Relaxed surfaces of PdF2 (P21/c)

Miller indices refer to the conventional cell with roughly a = 4.1 Å, b = 4.5 Å, c = 5.5 Å, beta = 115.0°. A slab's termination, or an adsorbate's site, needn't be the most stable one. Unless it was free, the lattice is the bulk crystal's, which may come from another functional.

A (100) slab (12 F and 6 Pd atoms), relaxed in r2SCAN:
18
Lattice="4.397 0 0 0 5.4256 0 0 0 24.1117" pbc="T T F"
F 2.939 2.567 7.555
F 3.656 5.279 7.555
Pd 2.206 0.921 8.385
Pd 4.39 3.634 8.385
F 0.746 1.987 9.213
F 1.453 4.7 9.213
F 2.956 0.603 11.212
F 3.64 3.316 11.212
Pd 0 1.68 12.056
Pd 2.198 4.393 12.056
F 0.757 0.044 12.9
F 1.441 2.757 12.9
F 3.651 1.374 14.898
F 2.944 4.087 14.898
Pd 2.191 2.439 15.727
Pd 0.007 5.152 15.727
F 1.458 0.794 16.557
F 0.741 3.507 16.557

A (100) slab with CO added as an adsorbate (1 C, 24 F, 1 O and 12 Pd atoms), relaxed in r2SCAN with the first 20 atoms held:
38
Lattice="4.397 5.4256 0 -4.397 5.4256 0 0 0 24.1117" pbc="T T F"
F -1.458 2.567 6.305
F -0.741 5.279 6.305
F 3.656 5.279 6.305
F -1.458 7.992 6.305
Pd -0.007 3.634 7.135
Pd -2.191 6.347 7.135
Pd 2.206 6.347 7.135
Pd -0.007 9.06 7.135
F 0.746 1.987 7.963
F -2.944 4.7 7.963
F 1.453 4.7 7.963
F 0.746 7.412 7.963
F -0.757 3.316 9.962
F -1.441 6.029 9.962
F 2.956 6.029 9.962
F -0.757 8.742 9.962
Pd 0 1.68 10.806
Pd -2.198 4.393 10.806
Pd 2.198 4.393 10.806
Pd 0 7.106 10.806
F 0.752 5.463 11.64
F 1.448 8.181 11.649
F 1.434 2.757 11.651
F -3.631 5.478 11.659
F 3.216 4.04 13.338
F -0.5 6.813 13.636
F -0.879 1.38 13.745
F -1.415 4.117 13.729
Pd 0.12 5.138 14.516
Pd -1.892 7.939 14.454
Pd 2.146 7.947 14.574
Pd 4.134 5.166 14.743
F 0.954 3.499 15.278
F 1.497 6.262 15.405
F 0.681 8.963 15.482
F -2.207 6.435 15.617
C 0.211 0.702 16.267
O 0.18 1.184 17.291

A (100) slab with CO added as an adsorbate (1 C, 24 F, 1 O and 12 Pd atoms), relaxed in r2SCAN with the first 20 atoms held:
38
Lattice="4.397 5.4256 0 -4.397 5.4256 0 0 0 24.1117" pbc="T T F"
F -1.458 2.567 6.305
F -0.741 5.279 6.305
F 3.656 5.279 6.305
F -1.458 7.992 6.305
Pd -0.007 3.634 7.135
Pd -2.191 6.347 7.135
Pd 2.206 6.347 7.135
Pd -0.007 9.06 7.135
F 0.746 1.987 7.963
F -2.944 4.7 7.963
F 1.453 4.7 7.963
F 0.746 7.412 7.963
F -0.757 3.316 9.962
F -1.441 6.029 9.962
F 2.956 6.029 9.962
F -0.757 8.742 9.962
Pd 0 1.68 10.806
Pd -2.198 4.393 10.806
Pd 2.198 4.393 10.806
Pd 0 7.106 10.806
F 1.442 2.756 11.649
F -3.641 5.469 11.649
F 0.757 5.469 11.649
F 1.442 8.182 11.65
F -0.741 1.382 13.653
F -1.441 4.1 13.666
F 2.951 4.089 13.661
F -0.734 6.809 13.673
Pd 0.019 5.163 14.5
Pd -2.194 7.872 14.505
Pd 2.206 7.876 14.487
Pd 0.011 10.586 14.483
F 0.747 3.516 15.332
F -2.947 6.224 15.319
F 1.486 6.225 15.321
F 0.756 8.946 15.32
C -0.669 7.198 17.26
O -0.098 7.63 18.129

A (100) slab (24 F and 12 Pd atoms), relaxed in r2SCAN with the first 20 atoms held:
36
Lattice="4.397 5.4256 0 -4.397 5.4256 0 0 0 24.1117" pbc="T T F"
F -1.458 2.567 6.305
F -0.741 5.279 6.305
F 3.656 5.279 6.305
F -1.458 7.992 6.305
Pd -0.007 3.634 7.135
Pd -2.191 6.347 7.135
Pd 2.206 6.347 7.135
Pd -0.007 9.06 7.135
F 0.746 1.987 7.963
F -2.944 4.7 7.963
F 1.453 4.7 7.963
F 0.746 7.412 7.963
F -0.757 3.316 9.962
F -1.441 6.029 9.962
F 2.956 6.029 9.962
F -0.757 8.742 9.962
Pd 0 1.68 10.806
Pd -2.198 4.393 10.806
Pd 2.198 4.393 10.806
Pd 0 7.106 10.806
F 1.442 2.756 11.648
F -3.64 5.47 11.65
F 0.757 5.47 11.65
F 1.442 8.182 11.648
F -0.77 1.365 13.665
F -1.476 4.079 13.668
F 2.922 4.079 13.668
F -0.77 6.791 13.666
Pd -0.016 5.144 14.494
Pd -2.23 7.857 14.493
Pd 2.168 7.857 14.493
Pd -0.016 10.57 14.493
F 0.715 3.497 15.323
F -2.96 6.21 15.323
F 1.437 6.21 15.323
F 0.715 8.923 15.323

A (100) slab (24 F and 12 Pd atoms), relaxed in HSE06+D4 with the first 20 atoms held:
36
Lattice="4.397 5.4256 0 -4.397 5.4256 0 0 0 24.1117" pbc="T T F"
F -1.458 2.567 6.305
F -0.741 5.279 6.305
F 3.656 5.279 6.305
F -1.458 7.992 6.305
Pd -0.007 3.634 7.135
Pd -2.191 6.347 7.135
Pd 2.206 6.347 7.135
Pd -0.007 9.06 7.135
F 0.746 1.987 7.963
F -2.944 4.7 7.963
F 1.453 4.7 7.963
F 0.746 7.412 7.963
F -0.757 3.316 9.962
F -1.441 6.029 9.962
F 2.956 6.029 9.962
F -0.757 8.742 9.962
Pd 0 1.68 10.806
Pd -2.198 4.393 10.806
Pd 2.198 4.393 10.806
Pd 0 7.106 10.806
F 1.433 2.764 11.632
F -3.631 5.477 11.632
F 0.766 5.477 11.632
F 1.433 8.189 11.632
F -0.762 1.359 13.68
F -1.437 4.072 13.68
F 2.96 4.072 13.68
F -0.762 6.785 13.68
Pd 0.006 5.15 14.496
Pd -2.204 7.863 14.496
Pd 2.193 7.863 14.496
Pd 0.006 10.576 14.496
F 0.753 3.515 15.313
F -2.952 6.228 15.313
F 1.445 6.228 15.313
F 0.753 8.941 15.313

A (100) slab with CO added as an adsorbate (1 C, 24 F, 1 O and 12 Pd atoms), relaxed in HSE06+D4 with the first 20 atoms held:
38
Lattice="4.397 5.4256 0 -4.397 5.4256 0 0 0 24.1117" pbc="T T F"
F -1.458 2.567 6.305
F -0.741 5.279 6.305
F 3.656 5.279 6.305
F -1.458 7.992 6.305
Pd -0.007 3.634 7.135
Pd -2.191 6.347 7.135
Pd 2.206 6.347 7.135
Pd -0.007 9.06 7.135
F 0.746 1.987 7.963
F -2.944 4.7 7.963
F 1.453 4.7 7.963
F 0.746 7.412 7.963
F -0.757 3.316 9.962
F -1.441 6.029 9.962
F 2.956 6.029 9.962
F -0.757 8.742 9.962
Pd 0 1.68 10.806
Pd -2.198 4.393 10.806
Pd 2.198 4.393 10.806
Pd 0 7.106 10.806
F 1.424 2.764 11.635
F -3.621 5.487 11.643
F 0.762 5.473 11.625
F 1.437 8.189 11.634
F 3.19 4.051 13.388
F -0.558 6.814 13.671
F -0.885 1.399 13.81
F -1.411 4.125 13.779
Pd 0.104 5.17 14.543
Pd -1.918 7.962 14.489
Pd 2.138 7.967 14.608
Pd 4.146 5.185 14.751
F 0.964 3.562 15.307
F 1.46 6.305 15.426
F 0.681 9.005 15.49
F -2.254 6.491 15.689
C 0.276 0.731 16.272
O 0.193 1.188 17.299
